Relaxed structures: Fm-3m Al(110) on P63/mmc Zr2InN(10-10)

9 cells of Al(110) on 2 of Zr2InN(10-10), with [1-11] along [1-210]; the film is strained by +1.8% and −4.6% in the plane and +1.8% along its normal. The learned potential PET-MAD placed the film on the substrate, for up to three pairs of terminations. DFT then relaxed up to 6 Å on each side of the interface, with the rest of the substrate held and the rest of the film rigid, and the same atoms of each slab alone.

The interface (Al81In20N20Zr40), relaxed in r2SCAN+rVV10:
161
Lattice="6.5708 0 0 0 14.8756 0 0 0 40.96" pbc="T T F"
In 0.006 11.155 6.628
In 3.291 11.155 6.628
Zr 1.646 8.702 7.764
Zr 4.931 8.702 7.764
Zr 1.65 13.606 7.765
Zr 4.935 13.606 7.765
N 0.004 7.457 8.506
N 3.289 7.457 8.506
N 0.003 14.852 8.502
N 3.289 14.852 8.502
Zr 1.641 1.17 9.491
Zr 4.927 1.17 9.491
Zr 1.645 6.266 9.497
Zr 4.93 6.266 9.497
In 1.64 11.156 9.507
In 4.926 11.156 9.507
In 0.005 3.719 10.219
In 3.29 3.719 10.219
Zr 3.284 8.705 10.505
Zr 6.57 8.705 10.505
Zr 0.002 13.608 10.506
Zr 3.287 13.608 10.506
N 1.644 0.037 11.398
N 4.929 0.037 11.398
N 1.644 7.406 11.399
N 4.929 7.406 11.399
Zr 3.283 1.272 12.344
Zr 6.569 1.272 12.344
Zr 0.002 6.164 12.344
Zr 3.287 6.164 12.344
In 3.278 11.157 12.38
In 6.563 11.157 12.38
In 1.643 3.719 13.28
In 4.928 3.719 13.28
Zr 1.643 8.688 13.28
Zr 4.928 8.688 13.28
Zr 1.643 13.625 13.28
Zr 4.928 13.625 13.28
N 0 0 14.229
N 3.285 0 14.229
N 0 7.438 14.229
N 3.285 7.438 14.229
Zr 1.643 1.251 15.177
Zr 4.928 1.251 15.177
Zr 1.643 6.187 15.177
Zr 4.928 6.187 15.177
In 1.643 11.157 15.177
In 4.928 11.157 15.177
In 3.296 3.719 16.008
In 6.561 3.719 16.008
Zr 3.292 8.706 16.101
Zr 6.567 8.706 16.098
Zr 3.29 13.607 16.098
Zr 6.564 13.607 16.1
N 1.647 7.476 17.071
N 4.932 7.5 17.094
N 1.639 14.837 17.071
N 4.925 14.813 17.094
Zr 3.294 1.234 17.971
Zr 6.555 1.24 17.975
Zr 3.302 6.196 17.976
Zr 6.562 6.203 17.971
In 3.307 11.159 18.151
In 6.55 11.153 18.151
In 1.642 3.718 18.628
In 4.93 3.719 18.705
Zr 1.649 8.683 18.933
Zr 1.637 13.629 18.931
Zr 4.933 8.661 19.022
Zr 4.923 13.651 19.021
N 0.012 7.498 19.828
N 3.275 14.812 19.828
N 3.298 7.478 19.857
N 6.559 14.833 19.856
Zr 1.615 1.155 20.674
Zr 1.672 6.279 20.675
Zr 4.899 1.072 21.018
Zr 4.959 6.36 21.016
In 3.206 3.625 21.154
In 0.083 3.808 21.159
Al 4.896 8.75 22.815
Al 2.716 10.347 22.845
Al 0.569 11.952 22.845
Al 4.961 13.55 22.812
Al 2.796 0.383 23.113
Al 0.488 7.039 23.115
Al 0.528 1.95 23.173
Al 2.757 5.474 23.173
Al 4.927 3.71 23.276
Al 2.737 7.952 24.345
Al 0.529 9.535 24.301
Al 4.928 11.15 24.276
Al 2.757 12.764 24.3
Al 0.548 14.346 24.346
Al 4.932 1.169 24.405
Al 4.923 6.252 24.407
Al 2.729 2.899 24.511
Al 0.556 4.522 24.511
Al 4.932 8.698 25.78
Al 2.737 10.342 25.782
Al 0.549 11.956 25.782
Al 4.925 13.6 25.78
Al 2.725 0.368 25.853
Al 0.526 2.006 25.901
Al 2.759 5.415 25.902
Al 0.561 7.054 25.854
Al 4.928 3.71 25.961
Al 0.542 9.51 27.247
Al 4.929 11.148 27.246
Al 2.745 12.787 27.247
Al 4.918 1.195 27.299
Al 2.733 2.87 27.311
Al 0.553 4.55 27.311
Al 4.939 6.225 27.299
Al 2.746 7.886 27.274
Al 0.54 14.41 27.274
Al 2.739 0.404 28.743
Al 0.548 2.057 28.743
Al 4.929 3.71 28.743
Al 2.739 5.363 28.743
Al 0.548 7.016 28.743
Al 4.929 8.669 28.743
Al 2.739 10.322 28.743
Al 0.548 11.974 28.743
Al 4.929 13.627 28.743
Al 4.93 1.229 30.199
Al 2.74 2.882 30.199
Al 0.55 4.534 30.199
Al 4.93 6.187 30.199
Al 2.74 7.84 30.199
Al 0.55 9.493 30.199
Al 4.93 11.146 30.199
Al 2.74 12.799 30.199
Al 0.55 14.451 30.199
Al 2.745 0.402 31.597
Al 0.554 2.055 31.597
Al 4.935 3.708 31.597
Al 2.745 5.361 31.597
Al 0.554 7.014 31.597
Al 4.935 8.667 31.597
Al 2.745 10.319 31.597
Al 0.554 11.972 31.597
Al 4.935 13.625 31.597
Al 4.936 1.227 33.071
Al 2.746 2.88 33.071
Al 0.556 4.532 33.071
Al 4.936 6.185 33.071
Al 2.746 7.838 33.071
Al 0.556 9.491 33.071
Al 4.936 11.144 33.071
Al 2.746 12.797 33.071
Al 0.556 14.449 33.071
Al 2.749 0.399 34.432
Al 0.559 2.052 34.432
Al 4.94 3.705 34.432
Al 2.749 5.358 34.432
Al 0.559 7.011 34.432
Al 4.94 8.664 34.432
Al 2.749 10.316 34.432
Al 0.559 11.969 34.432
Al 4.94 13.622 34.432

The strained slab of Fm-3m Al(110) alone (Al81), relaxed in r2SCAN+rVV10:
81
Lattice="6.5708 0 0 0 14.8756 0 0 0 25.6" pbc="T T F"
Al 2.742 0.402 7.099
Al 0.552 2.054 7.099
Al 4.932 3.707 7.099
Al 2.742 5.36 7.099
Al 0.552 7.013 7.099
Al 4.933 8.666 7.098
Al 2.742 10.319 7.099
Al 0.552 11.972 7.099
Al 4.933 13.624 7.099
Al 4.932 1.229 8.461
Al 2.742 2.881 8.461
Al 0.551 4.534 8.461
Al 4.932 6.187 8.461
Al 2.742 7.84 8.461
Al 0.552 9.493 8.461
Al 4.932 11.146 8.461
Al 2.742 12.799 8.461
Al 0.551 14.451 8.461
Al 2.74 0.403 9.905
Al 0.55 2.056 9.905
Al 4.931 3.709 9.905
Al 2.74 5.362 9.905
Al 0.55 7.015 9.905
Al 4.931 8.668 9.905
Al 2.74 10.32 9.905
Al 0.55 11.973 9.905
Al 4.931 13.626 9.905
Al 4.929 1.231 11.336
Al 2.739 2.884 11.336
Al 0.549 4.537 11.336
Al 4.929 6.19 11.336
Al 2.739 7.843 11.336
Al 0.549 9.495 11.336
Al 4.929 11.148 11.336
Al 2.739 12.801 11.336
Al 0.549 14.454 11.336
Al 2.737 0.407 12.797
Al 0.547 2.06 12.797
Al 4.928 3.713 12.797
Al 2.737 5.365 12.797
Al 0.547 7.018 12.797
Al 4.928 8.671 12.797
Al 2.737 10.324 12.797
Al 0.547 11.977 12.797
Al 4.928 13.63 12.797
Al 4.929 1.231 14.253
Al 2.739 2.884 14.253
Al 0.548 4.537 14.253
Al 4.929 6.19 14.253
Al 2.739 7.842 14.253
Al 0.548 9.495 14.253
Al 4.929 11.148 14.253
Al 2.739 12.801 14.253
Al 0.548 14.454 14.253
Al 2.743 0.405 15.651
Al 0.553 2.058 15.651
Al 4.934 3.71 15.651
Al 2.743 5.363 15.651
Al 0.553 7.016 15.651
Al 4.934 8.669 15.651
Al 2.743 10.322 15.651
Al 0.553 11.975 15.651
Al 4.934 13.628 15.651
Al 4.935 1.229 17.125
Al 2.744 2.882 17.125
Al 0.554 4.535 17.125
Al 4.935 6.188 17.125
Al 2.744 7.84 17.125
Al 0.554 9.493 17.125
Al 4.935 11.146 17.125
Al 2.744 12.799 17.125
Al 0.554 14.452 17.125
Al 2.748 0.402 18.486
Al 0.558 2.055 18.486
Al 4.938 3.708 18.486
Al 2.748 5.36 18.486
Al 0.558 7.013 18.486
Al 4.938 8.666 18.486
Al 2.748 10.319 18.486
Al 0.558 11.972 18.486
Al 4.938 13.625 18.486
